Relaxed structures from a DFT study of one Co atom on free-standing monolayer 1T-PtSe2 with two Se vacancies, one in each face and as close as they can be

They can include metastable forms and reference structures, such as a clean host or a free molecule. Learned potentials proposed many of the starting structures, and made any amorphous part.

A slab (CoPt16Se30, net moment 1 μB), relaxed in r2SCAN+rVV10:
47
Lattice="14.737 0 0 -7.3685 12.7626 0 0 0 17" pbc="T T F"
Se 0.845 2.458 6.955
Se 4.672 2.692 7.014
Se 2.752 5.789 6.999
Se 0.911 9.046 6.975
Se -2.781 9.051 6.987
Se 4.652 9.094 7.013
Se -4.659 12.247 6.976
Se -0.924 12.247 7.02
Se 2.808 12.249 7.036
Se 8.314 2.672 7.081
Se -0.935 5.824 7.061
Se 10.159 5.811 7.078
Se 6.443 5.855 7.088
Se 8.25 9.155 7.054
Se 12.1 2.576 7.185
Pt 13.785 0.952 8.008
Pt 2.74 1.537 8.284
Pt -4.632 8.021 8.325
Pt -0.936 7.992 8.32
Pt 2.766 7.975 8.29
Pt -2.806 11.182 8.297
Pt 0.932 11.17 8.323
Pt -6.503 11.356 8.316
Pt 6.442 1.592 8.378
Pt 10.166 1.59 8.405
Pt 0.903 4.8 8.37
Pt 4.593 4.771 8.379
Pt 8.295 4.795 8.408
Pt 6.467 8.045 8.38
Pt 4.599 11.171 8.41
Pt -2.727 4.765 8.456
Co 0.497 2.332 9.409
Se 4.543 0.525 9.644
Se 12.071 0.493 9.644
Se 0.93 6.948 9.631
Se -4.623 10.15 9.642
Se -0.936 10.106 9.648
Se 2.723 10.056 9.64
Se 8.294 0.513 9.685
Se 2.697 3.633 9.743
Se 6.438 3.723 9.717
Se 10.137 3.713 9.746
Se 4.596 6.935 9.658
Se -2.795 6.982 9.668
Se 8.299 6.956 9.702
Se 6.492 10.232 9.659
Se -0.876 4.108 10.045

A slab (CoPt16Se30, net moment 3 μB), relaxed in r2SCAN+rVV10:
47
Lattice="14.737 0 0 -7.3685 12.7626 0 0 0 17" pbc="T T F"
Se 11.93 2.7 7.111
Se 2.748 5.843 7.141
Se -0.925 5.865 7.14
Se -2.764 9.077 7.12
Se 0.935 9.085 7.111
Se -0.914 12.283 7.138
Se 4.615 2.705 7.167
Se 8.293 2.706 7.17
Se 6.442 5.903 7.176
Se 10.117 5.88 7.153
Se 8.276 9.123 7.201
Se 4.654 9.161 7.176
Se -4.67 12.277 7.162
Se 2.839 12.295 7.175
Se 0.762 2.507 7.282
Pt 6.486 12.573 7.315
Pt -0.911 8.015 8.444
Pt 2.783 8.017 8.428
Pt -2.771 11.208 8.443
Pt 0.948 11.214 8.448
Pt 2.732 1.603 8.461
Pt 6.436 1.632 8.489
Pt 10.154 1.645 8.506
Pt -2.766 4.818 8.476
Pt 0.889 4.784 8.478
Pt 4.585 4.803 8.493
Pt 8.281 4.831 8.497
Pt -4.608 8.021 8.461
Pt 6.462 8.058 8.51
Pt -6.435 11.23 8.519
Co 13.638 1.786 8.63
Pt 4.644 11.266 8.556
Se 4.566 0.557 9.787
Se 8.297 0.566 9.799
Se 2.719 3.703 9.802
Se 6.438 3.759 9.827
Se 10.128 3.775 9.819
Se -2.758 6.966 9.776
Se 0.939 6.955 9.752
Se 4.602 6.957 9.785
Se 8.298 6.964 9.822
Se -4.579 10.148 9.794
Se -0.908 10.144 9.762
Se 2.745 10.114 9.791
Se 11.995 0.605 9.889
Se -0.941 3.799 9.871
Se 6.481 10.212 9.853

A slab (CoPt16Se30, net moment 3 μB), relaxed in r2SCAN+rVV10:
47
Lattice="14.737 0 0 -7.3685 12.7626 0 0 0 17" pbc="T T F"
Se 11.718 2.809 6.983
Se 0.853 2.693 7.11
Se -4.682 12.199 7.086
Se 4.626 2.692 7.186
Se 8.238 2.677 7.221
Se 2.723 5.848 7.191
Se 10.069 5.845 7.192
Se -0.96 5.862 7.194
Se 6.406 5.865 7.225
Se -2.788 9.031 7.156
Se 8.271 8.989 7.222
Se 0.921 9.074 7.157
Se 4.654 9.14 7.227
Se -0.933 12.253 7.178
Se 2.847 12.279 7.218
Pt 0.035 0.656 8.114
Pt 2.71 1.606 8.325
Pt 6.398 1.597 8.539
Pt 10.114 1.637 8.547
Pt 0.858 4.786 8.53
Pt 4.554 4.783 8.534
Pt 8.24 4.797 8.55
Pt 11.927 4.816 8.53
Pt -0.929 8.004 8.488
Pt 2.764 8.015 8.49
Pt 10.123 7.963 8.524
Pt 8.291 11.097 8.492
Pt -2.812 11.173 8.456
Pt 0.947 11.201 8.487
Pt 6.438 8.005 8.564
Pt 4.673 11.237 8.605
Co 13.044 2.113 8.702
Se 4.468 0.53 9.768
Se 8.281 0.543 9.846
Se 2.685 3.64 9.784
Se -2.755 6.937 9.84
Se 4.565 6.932 9.848
Se 0.917 6.971 9.823
Se -4.572 10.09 9.824
Se -0.926 10.131 9.804
Se 2.741 10.121 9.825
Se 6.393 3.727 9.877
Se 10.083 3.762 9.883
Se 8.275 6.919 9.883
Se 6.49 10.175 9.87
Se 11.892 0.536 9.991
Se -0.963 3.936 10.017

A slab (CoPt16Se30, net moment 1 μB), relaxed in r2SCAN+rVV10:
47
Lattice="14.737 0 0 -7.3685 12.7626 0 0 0 17" pbc="T T F"
Se 11.677 2.86 6.84
Se 4.636 2.684 7.134
Se 8.115 2.73 7.078
Se 2.705 5.841 7.146
Se -0.972 5.857 7.115
Se 6.374 5.869 7.114
Se 10.056 5.904 7.121
Se -2.804 9.058 7.115
Se 0.909 9.068 7.131
Se -4.724 12.239 7.147
Se 0.827 2.558 7.2
Se 4.6 9.143 7.2
Se 8.243 9.092 7.173
Se -0.929 12.246 7.167
Se 2.911 12.237 7.256
Pt 2.72 1.602 8.382
Pt 10.053 1.664 8.363
Pt 0.852 4.751 8.446
Pt 8.215 4.813 8.439
Pt 11.893 4.829 8.429
Pt -0.948 7.995 8.434
Pt -2.821 11.185 8.441
Pt 6.409 1.603 8.502
Pt 4.548 4.785 8.47
Pt 2.741 8 8.469
Pt 6.427 8.006 8.487
Pt 10.089 8.014 8.466
Pt 0.944 11.188 8.474
Pt 8.226 11.235 8.524
Pt 4.695 11.167 8.691
Co 12.547 2.127 8.821
Pt 0 0.973 8.881
Se 4.515 0.535 9.783
Se 8.349 0.568 9.776
Se 2.694 3.679 9.764
Se 6.398 3.747 9.804
Se 10.061 3.741 9.762
Se -2.782 6.947 9.784
Se 0.876 6.915 9.766
Se 4.573 6.921 9.791
Se 8.256 6.921 9.792
Se -4.654 10.149 9.76
Se -0.946 10.118 9.766
Se 2.731 10.098 9.818
Se -0.976 3.855 9.879
Se 6.527 10.058 9.886
Se 12.784 0.26 10.16

A slab (CoPt16Se30, net moment 1 μB), relaxed in r2SCAN+rVV10:
47
Lattice="14.737 0 0 -7.3685 12.7626 0 0 0 17" pbc="T T F"
Se 0.932 9.049 7.144
Se 0.885 2.613 7.164
Se 4.63 2.676 7.175
Se 8.286 2.67 7.2
Se 11.919 2.673 7.154
Se -0.927 5.845 7.152
Se 2.772 5.848 7.166
Se 6.453 5.845 7.2
Se 10.115 5.842 7.189
Se -2.772 9.041 7.152
Se 8.272 8.99 7.155
Se 4.65 9.087 7.186
Se -4.665 12.226 7.165
Se -0.92 12.243 7.166
Se 2.823 12.25 7.186
Co 6.493 12.259 7.373
Pt 2.725 1.576 8.432
Pt -0.925 1.615 8.485
Pt 6.42 1.593 8.518
Pt 10.149 1.599 8.528
Pt -2.754 4.777 8.502
Pt 0.916 4.776 8.471
Pt 4.587 4.768 8.518
Pt 8.286 4.787 8.537
Pt -4.611 7.993 8.502
Pt -0.917 7.981 8.471
Pt 2.778 7.992 8.479
Pt 6.458 7.994 8.528
Pt -6.434 11.158 8.485
Pt -2.776 11.172 8.471
Pt 0.94 11.176 8.479
Pt 4.642 11.191 8.551
Se 4.534 0.525 9.804
Se 8.286 0.529 9.827
Se 12.035 0.557 9.845
Se 2.72 3.668 9.804
Se -2.752 6.922 9.806
Se 0.927 6.922 9.794
Se 4.599 6.915 9.827
Se -0.913 10.108 9.794
Se 2.731 10.087 9.832
Se 6.497 10.148 9.845
Se 6.432 3.716 9.856
Se 10.142 3.725 9.851
Se -0.895 3.772 9.85
Se 8.295 6.924 9.851
Se -4.552 10.105 9.851

A slab (CoPt16Se30, net moment 3 μB), relaxed in r2SCAN+rVV10:
47
Lattice="14.737 0 0 -7.3685 12.7626 0 0 0 17" pbc="T T F"
Se 0.831 2.562 7.141
Se -0.969 5.821 7.141
Se -2.813 9.016 7.132
Se -4.742 12.204 7.143
Se 8.277 2.649 7.205
Se 11.946 2.608 7.22
Se 4.609 2.663 7.156
Se 2.741 5.838 7.161
Se 10.08 5.825 7.197
Se 6.424 5.851 7.212
Se 0.91 9.031 7.158
Se 8.22 9.039 7.218
Pt 6.142 12.068 7.206
Se -0.925 12.22 7.155
Se 2.896 12.202 7.236
Se 4.616 9.157 7.252
Pt 2.685 1.551 8.397
Pt 0.878 4.734 8.439
Pt -2.823 11.163 8.427
Pt 13.773 1.512 8.492
Pt 6.398 1.572 8.505
Pt 10.142 1.56 8.544
Pt 11.948 4.747 8.501
Pt 4.556 4.753 8.513
Pt 8.255 4.77 8.542
Pt -0.957 7.959 8.462
Pt 2.744 7.979 8.499
Pt 10.082 7.98 8.497
Pt 0.926 11.152 8.488
Pt 8.186 11.176 8.496
Pt 6.411 8.006 8.554
Co 4.522 11.136 8.643
Se 4.496 0.509 9.767
Se 8.259 0.508 9.825
Se 2.683 3.636 9.773
Se -0.922 3.661 9.792
Se 6.399 3.693 9.848
Se -2.793 6.902 9.794
Se 0.881 6.873 9.777
Se 4.563 6.893 9.833
Se -4.654 10.143 9.781
Se -0.963 10.1 9.765
Se 11.991 0.449 9.861
Se 10.108 3.699 9.859
Se 8.258 6.911 9.86
Se 2.735 10.073 9.868
Se 6.376 10.167 9.854

A slab (CoPt16Se30, net moment 1 μB), relaxed in r2SCAN+rVV10:
47
Lattice="14.737 0 0 -7.3685 12.7626 0 0 0 17" pbc="T T F"
Se 11.911 2.7 7.15
Se -0.935 5.88 7.149
Se 8.255 9.032 7.149
Se -2.782 9.079 7.149
Se 0.927 9.088 7.144
Se 0.862 2.656 7.155
Se 4.629 2.717 7.168
Se 8.272 2.697 7.206
Se 2.761 5.89 7.173
Se 6.433 5.882 7.206
Se 10.112 5.882 7.194
Se 4.64 9.137 7.196
Se -4.676 12.248 7.155
Se -0.926 12.276 7.173
Se 2.826 12.28 7.196
Pt 2.718 1.614 8.449
Pt -0.943 1.647 8.517
Pt 6.42 1.628 8.521
Pt 10.136 1.633 8.529
Pt -2.766 4.811 8.498
Pt 0.902 4.811 8.472
Pt 4.582 4.812 8.521
Pt 8.277 4.823 8.529
Pt -4.623 8.028 8.497
Pt -0.927 8.018 8.463
Pt 2.772 8.037 8.482
Pt 6.443 8.029 8.529
Pt -6.453 11.189 8.516
Pt -2.79 11.205 8.472
Pt 0.939 11.212 8.482
Pt 4.635 11.229 8.568
Co 0.868 0.545 9.628
Se 4.536 0.554 9.814
Se 8.28 0.561 9.834
Se 12.024 0.579 9.836
Se 2.71 3.718 9.814
Se -0.912 3.814 9.846
Se 10.132 3.763 9.848
Se -2.755 6.962 9.811
Se 0.907 6.96 9.8
Se 4.587 6.957 9.834
Se 8.286 6.96 9.848
Se -4.56 10.132 9.845
Se -0.926 10.135 9.8
Se 2.729 10.129 9.825
Se 6.474 10.191 9.837
Se 6.427 3.755 9.856

A slab (CoPt16Se30, net moment 1 μB), relaxed in r2SCAN+rVV10:
47
Lattice="14.737 0 0 -7.3685 12.7626 0 0 0 17" pbc="T T F"
Se 11.804 2.871 6.903
Se 0.946 9.07 7.026
Se 4.629 2.656 7.106
Se 8.265 2.699 7.081
Se 2.717 5.753 7.064
Se -0.92 5.875 7.098
Se 6.429 5.866 7.095
Se 10.112 5.872 7.079
Se -2.735 9.064 7.067
Se 4.666 9.126 7.08
Se 8.308 9.097 7.114
Se -4.589 12.216 7.071
Se -0.886 12.263 7.073
Se 2.859 12.274 7.06
Se 0.741 2.271 7.187
Pt 14.022 0.256 8.001
Pt 2.793 7.974 8.321
Pt 2.746 1.545 8.393
Pt 6.457 1.605 8.428
Pt 10.175 1.656 8.356
Co -1.203 2.608 8.444
Pt 4.58 4.762 8.419
Pt 8.273 4.815 8.42
Pt -4.593 8.012 8.396
Pt -0.884 8.02 8.392
Pt 6.472 8.024 8.409
Pt -6.379 11.172 8.384
Pt -2.734 11.186 8.391
Pt 0.988 11.197 8.362
Pt 0.866 4.762 8.458
Pt -2.78 4.883 8.454
Pt 4.659 11.227 8.453
Se 12.145 0.672 9.604
Se 4.601 0.528 9.74
Se 8.372 0.551 9.704
Se 2.711 3.646 9.732
Se 10.117 3.76 9.742
Se 4.604 6.926 9.691
Se 8.301 6.95 9.744
Se -2.75 7.008 9.742
Se 0.976 6.958 9.679
Se -0.852 10.137 9.718
Se 2.753 10.059 9.691
Se 6.513 10.192 9.722
Se 6.441 3.74 9.756
Se -4.508 10.103 9.766
Se -0.958 4.154 10.097

A slab (CoPt16Se30, net moment 3 μB), relaxed in r2SCAN+rVV10:
47
Lattice="14.737 0 0 -7.3685 12.7626 0 0 0 17" pbc="T T F"
Se 0.823 2.672 7.112
Se 11.901 2.708 7.132
Se -4.738 12.252 7.146
Se 4.585 2.677 7.205
Se 8.223 2.661 7.245
Se -0.987 5.874 7.179
Se 2.707 5.856 7.198
Se 6.384 5.855 7.235
Se 10.063 5.868 7.222
Se 8.216 9.037 7.205
Se -2.833 9.054 7.175
Se 0.873 9.062 7.17
Se 4.581 9.084 7.212
Se -0.979 12.252 7.211
Se 2.781 12.256 7.196
Pt 2.638 1.607 8.441
Co -1.016 1.837 8.378
Pt 10.127 1.618 8.521
Pt 0.844 4.786 8.493
Pt 4.53 4.782 8.548
Pt 11.926 4.801 8.524
Pt -0.977 8.003 8.5
Pt 2.715 8.001 8.508
Pt 10.073 7.998 8.537
Pt -2.862 11.191 8.487
Pt 0.894 11.19 8.503
Pt 4.592 11.195 8.539
Pt 8.209 11.184 8.482
Pt 6.381 1.594 8.568
Pt 8.229 4.793 8.553
Pt 6.394 8 8.555
Se 12.158 0.589 9.72
Pt 0.592 0.663 9.688
Se 4.456 0.546 9.82
Se 2.649 3.685 9.822
Se -2.804 6.938 9.846
Se 0.856 6.929 9.827
Se -0.987 10.131 9.821
Se 2.696 10.113 9.831
Se -4.69 10.153 9.797
Se 6.418 10.178 9.839
Se 8.28 0.537 9.856
Se 6.38 3.729 9.885
Se 10.097 3.73 9.859
Se -0.957 3.776 9.888
Se 4.535 6.929 9.859
Se 8.236 6.928 9.878

A slab (Pt16Se30), relaxed in r2SCAN+rVV10:
46
Lattice="14.737 0 0 -7.3685 12.7626 0 0 0 17" pbc="T T F"
Se 0.876 2.603 7.13
Se -0.941 5.864 7.13
Se -2.798 9.081 7.131
Se 0.921 9.084 7.134
Se -4.715 12.284 7.132
Se 12.013 2.629 7.229
Se 4.632 2.718 7.183
Se 8.298 2.706 7.226
Se 2.756 5.875 7.172
Se 6.455 5.899 7.226
Se 10.113 5.883 7.214
Se 4.641 9.145 7.209
Se 8.245 9.154 7.23
Se -0.941 12.278 7.172
Se 2.834 12.275 7.208
Pt 2.714 1.61 8.408
Pt 0.894 4.773 8.446
Pt -0.937 8.011 8.441
Pt -2.826 11.216 8.447
Pt -0.867 1.523 8.499
Pt 6.42 1.627 8.526
Pt -2.752 4.788 8.5
Pt 4.582 4.812 8.525
Pt 2.766 8.026 8.475
Pt -4.636 8.051 8.5
Pt 0.928 11.211 8.474
Pt -6.522 11.316 8.501
Pt 10.174 1.622 8.553
Pt 8.285 4.827 8.559
Pt 6.454 8.066 8.554
Pt 4.635 11.228 8.592
Se 4.514 0.563 9.792
Se 8.289 0.56 9.827
Se -0.897 3.684 9.77
Se 2.706 3.693 9.791
Se 0.893 6.939 9.775
Se -2.765 6.956 9.787
Se 4.592 6.964 9.828
Se -0.95 10.132 9.774
Se 2.716 10.12 9.817
Se -4.665 10.21 9.77
Se 12.063 0.554 9.869
Se 6.427 3.754 9.866
Se 10.147 3.757 9.869
Se 8.289 6.975 9.869
Se 6.472 10.235 9.87
